Relaxed structures from a DFT study of interstitial O at the asymmetric 52.2° grain boundary (3 -4 0)/(2 -11 10) (Σ75) in bcc Mo

They can include metastable forms and reference structures, such as a clean host or a free molecule. Learned potentials proposed many of the starting structures, and made any amorphous part.

The boundary with its guest (Mo294O2), relaxed in r2SCAN:
296
Lattice="9.4523 0 -0.0001 -3.1508 15.7539 -0.0088 2.9087 -0.964 31.4023" pbc="T T T"
Mo -1.575 7.877 0
Mo 1.575 7.877 0
Mo 4.727 7.859 -0.001
Mo 0.032 5.679 0.305
Mo 3.182 5.678 0.3
Mo 6.33 5.675 0.3
Mo 1.619 3.473 0.599
Mo 4.769 3.475 0.604
Mo 7.919 3.473 0.605
Mo 0.02 1.257 0.921
Mo 3.171 1.257 0.92
Mo 6.312 1.254 0.919
Mo -1.596 14.803 1.273
Mo 1.55 14.805 1.288
Mo 4.697 14.804 1.274
Mo -0.044 12.621 1.599
Mo 3.1 12.609 1.612
Mo 6.252 12.612 1.593
Mo -1.623 10.397 1.898
Mo 1.533 10.4 1.917
Mo 4.679 10.402 1.91
Mo 0.003 8.181 2.209
Mo 3.152 8.177 2.226
Mo 6.286 8.173 2.218
Mo 1.615 5.979 2.529
Mo 4.764 5.99 2.544
Mo 7.915 5.987 2.525
Mo 0.062 3.801 2.787
Mo 3.226 3.811 2.795
Mo 6.36 3.82 2.794
Mo 1.622 1.56 3.068
Mo 4.77 1.563 3.075
Mo 7.93 1.552 3.063
Mo -0.052 15.101 3.53
Mo 3.078 15.11 3.541
Mo 6.24 15.097 3.493
Mo -1.667 12.937 3.801
Mo 4.631 12.965 3.821
Mo 1.479 12.981 3.853
Mo 3.066 10.711 4.103
Mo 6.206 10.746 4.071
Mo -0.083 10.758 4.054
Mo 1.611 8.444 4.414
Mo 4.7 8.485 4.429
Mo 7.845 8.474 4.354
Mo 6.392 6.247 4.821
Mo 0.08 6.253 4.815
Mo 3.241 6.271 4.805
Mo 1.703 4.085 4.988
Mo 4.87 4.105 5.016
Mo 8.026 4.101 4.997
Mo 0.143 1.879 5.143
Mo 3.29 1.88 5.141
Mo 6.463 1.875 5.088
Mo -1.769 15.39 5.732
Mo 4.452 15.335 5.913
Mo 2.887 13.212 6.137
Mo 6.077 13.298 6.108
Mo 1.401 11.009 6.209
Mo 4.543 11.086 6.216
Mo 7.658 11.073 6.225
Mo -0.261 13.212 6.168
Mo -0.081 8.836 6.323
Mo 1.276 15.393 6.298
Mo 6.255 8.753 6.481
Mo 3.193 8.727 6.68
Mo 4.961 6.669 7.139
Mo 2.007 1.829 7.241
Mo 8.263 1.793 7.21
Mo 5.283 1.935 7.217
Mo 3.156 4.285 7.169
Mo 1.721 6.381 7.248
Mo 0.227 4.089 7.296
Mo 8.191 6.734 7.314
O 5.077 3.958 7.39
Mo 6.979 4.549 7.415
Mo 1.109 8.858 8.409
Mo 7.881 9.524 8.449
Mo 5.254 10.213 8.48
Mo 2.68 11.084 8.467
Mo -0.004 11.731 8.52
Mo 6.83 12.444 8.526
Mo 4.24 13.243 8.515
Mo 1.526 13.939 8.629
Mo -1.091 14.727 8.625
Mo 5.739 15.423 8.777
Mo 6.221 0.324 8.997
Mo 3.54 1.088 9.217
Mo 0.787 1.951 9.419
Mo 7.647 2.719 9.463
Mo 5.027 3.444 9.52
Mo 2.341 4.161 9.603
Mo 9.199 4.949 9.683
Mo 3.983 6.346 9.743
Mo 6.588 5.688 9.769
Mo 1.427 7.022 10.119
Mo 8.294 7.778 10.221
Mo 5.664 8.468 10.254
Mo 3.108 9.254 10.426
Mo 0.478 10.055 10.605
Mo 7.304 10.766 10.66
Mo 4.685 11.492 10.699
Mo 2.057 12.248 10.781
Mo -0.593 12.982 10.83
Mo 6.24 13.708 10.892
Mo 3.61 14.419 11.01
Mo 0.95 15.138 11.125
Mo 1.452 0.118 11.256
Mo 8.251 0.844 11.368
Mo 5.622 1.593 11.47
Mo 2.989 2.327 11.598
Mo 9.794 3.075 11.729
Mo 7.166 3.812 11.806
Mo 4.542 4.549 11.871
Mo 1.93 5.272 12.018
Mo 8.754 6.006 12.148
Mo 6.143 6.739 12.232
Mo 3.55 7.476 12.337
Mo 0.935 8.219 12.498
Mo 7.759 8.962 12.595
Mo 5.164 9.696 12.689
Mo 2.565 10.443 12.793
Mo -0.076 11.195 12.903
Mo 6.745 11.934 12.982
Mo 4.126 12.66 13.064
Mo 1.488 13.384 13.166
Mo -1.149 14.123 13.262
Mo 5.667 14.847 13.364
Mo 6.178 -0.18 13.467
Mo 3.548 0.555 13.578
Mo 10.356 1.282 13.687
Mo 7.717 2.016 13.797
Mo 5.092 2.753 13.899
Mo 2.473 3.489 14.004
Mo 9.291 4.224 14.117
Mo 6.661 4.958 14.217
Mo 4.054 5.696 14.324
Mo 1.442 6.434 14.445
Mo 8.269 7.171 14.555
Mo 5.654 7.91 14.66
Mo 3.05 8.652 14.77
Mo 0.429 9.395 14.882
Mo 7.252 10.132 14.987
Mo 4.636 10.868 15.092
Mo 2.017 11.608 15.192
Mo -0.617 12.341 15.293
Mo 6.205 13.074 15.393
Mo 3.574 13.804 15.494
Mo 0.94 14.533 15.595
Mo 7.756 15.263 15.692
Mo 8.27 0.239 15.806
Mo 5.636 0.968 15.908
Mo 3.005 1.698 16.009
Mo 9.827 2.431 16.109
Mo 7.193 3.165 16.209
Mo 4.574 3.904 16.31
Mo 1.958 4.64 16.414
Mo 8.781 5.377 16.52
Mo 6.16 6.12 16.631
Mo 3.556 6.862 16.742
Mo 0.941 7.601 16.847
Mo 7.768 8.339 16.957
Mo 5.156 9.076 17.077
Mo 2.549 9.815 17.185
Mo -0.081 10.548 17.285
Mo 6.737 11.283 17.398
Mo 4.118 12.02 17.502
Mo 1.493 12.757 17.605
Mo -1.146 13.491 17.714
Mo 5.662 14.217 17.824
Mo 3.032 14.952 17.934
Mo 3.544 -0.074 18.038
Mo 10.359 0.649 18.14
Mo 7.722 1.388 18.236
Mo 5.084 2.113 18.337
Mo 2.465 2.839 18.42
Mo 9.286 3.578 18.499
Mo 6.645 4.329 18.609
Mo 4.046 5.077 18.713
Mo 1.451 5.811 18.807
Mo 8.275 6.553 18.903
Mo 5.66 7.296 19.064
Mo 3.068 8.033 19.17
Mo 0.456 8.766 19.254
Mo 7.28 9.5 19.384
Mo 4.668 10.223 19.531
Mo 2.044 10.96 19.596
Mo -0.583 11.697 19.672
Mo 6.221 12.446 19.804
Mo 3.588 13.179 19.932
Mo 0.959 13.929 20.033
Mo 7.758 14.654 20.146
Mo 8.26 -0.366 20.276
Mo 5.6 0.354 20.392
Mo 2.97 1.064 20.51
Mo 9.803 1.791 20.571
Mo 7.153 2.524 20.62
Mo 4.525 3.281 20.702
Mo 1.906 4.007 20.742
Mo 8.732 4.717 20.796
Mo 6.102 5.518 20.976
Mo 3.546 6.304 21.147
Mo 0.916 6.994 21.181
Mo 7.783 7.75 21.283
Mo 2.622 9.084 21.632
Mo 5.227 8.426 21.659
Mo 0.011 9.823 21.719
Mo 6.869 10.611 21.799
Mo 4.183 11.328 21.882
Mo 1.563 12.053 21.939
Mo 8.423 12.821 21.982
Mo 5.67 13.684 22.185
Mo 2.99 14.449 22.405
Mo 3.471 -0.651 22.624
Mo 10.301 0.046 22.777
Mo 7.684 0.834 22.773
Mo 4.97 1.529 22.886
Mo 2.38 2.329 22.875
Mo 9.214 3.042 22.882
Mo 6.53 3.688 22.934
Mo 3.956 4.559 22.922
Mo 1.329 5.248 22.952
Mo 8.101 5.914 22.993
Mo 2.231 10.223 23.987
O 4.133 10.832 24.003
Mo 1.02 8.039 24.087
Mo 8.983 10.683 24.105
Mo 7.489 8.391 24.154
Mo 6.054 10.488 24.233
Mo 3.927 12.837 24.185
Mo 7.204 12.943 24.161
Mo 0.947 12.98 24.192
Mo 4.249 8.103 24.263
Mo 6.017 6.046 24.722
Mo 2.956 6.019 24.92
Mo 7.934 -0.621 25.103
Mo 9.291 5.936 25.079
Mo 9.471 1.56 25.234
Mo 1.552 3.7 25.177
Mo 4.667 3.687 25.186
Mo 7.81 3.763 25.193
Mo 3.133 1.475 25.293
Mo 6.324 1.56 25.265
Mo 4.758 -0.562 25.488
Mo 10.979 -0.618 25.67
Mo 2.748 12.898 26.314
Mo 5.92 12.892 26.261
Mo 9.067 12.894 26.259
Mo 1.184 10.671 26.405
Mo 4.34 10.667 26.386
Mo 7.507 10.687 26.414
Mo 2.818 8.525 26.581
Mo 5.969 8.501 26.597
Mo 9.13 8.519 26.587
Mo 1.365 6.298 27.047
Mo 4.51 6.287 26.973
Mo 7.599 6.328 26.988
Mo 3.004 4.026 27.33
Mo 9.293 4.015 27.347
Mo 6.144 4.061 27.299
Mo 7.731 1.791 27.549
Mo 4.579 1.807 27.58
Mo 10.877 1.835 27.601
Mo 2.97 -0.325 27.908
Mo 6.132 -0.338 27.861
Mo 9.262 -0.329 27.871
Mo 1.28 13.221 28.339
Mo 4.44 13.209 28.327
Mo 7.588 13.212 28.334
Mo 2.85 10.952 28.607
Mo 5.984 10.961 28.607
Mo 9.148 10.972 28.615
Mo 1.295 8.785 28.877
Mo 4.446 8.782 28.858
Mo 7.595 8.793 28.873
Mo 2.924 6.599 29.183
Mo 6.058 6.595 29.176
Mo 9.207 6.591 29.193
Mo 4.531 4.37 29.491
Mo 7.677 4.373 29.484
Mo 10.834 4.375 29.503
Mo 2.958 2.16 29.809
Mo 6.11 2.163 29.79
Mo 9.254 2.151 29.803
Mo 4.513 -0.032 30.128
Mo 7.66 -0.033 30.114
Mo 10.806 -0.03 30.129
Mo 2.898 13.518 30.483
Mo 6.039 13.515 30.482
Mo 9.19 13.516 30.48
Mo 1.291 11.299 30.797
Mo 4.441 11.297 30.798
Mo 7.591 11.299 30.803
Mo 2.88 9.098 31.102
Mo 6.028 9.094 31.102
Mo 9.178 9.093 31.097
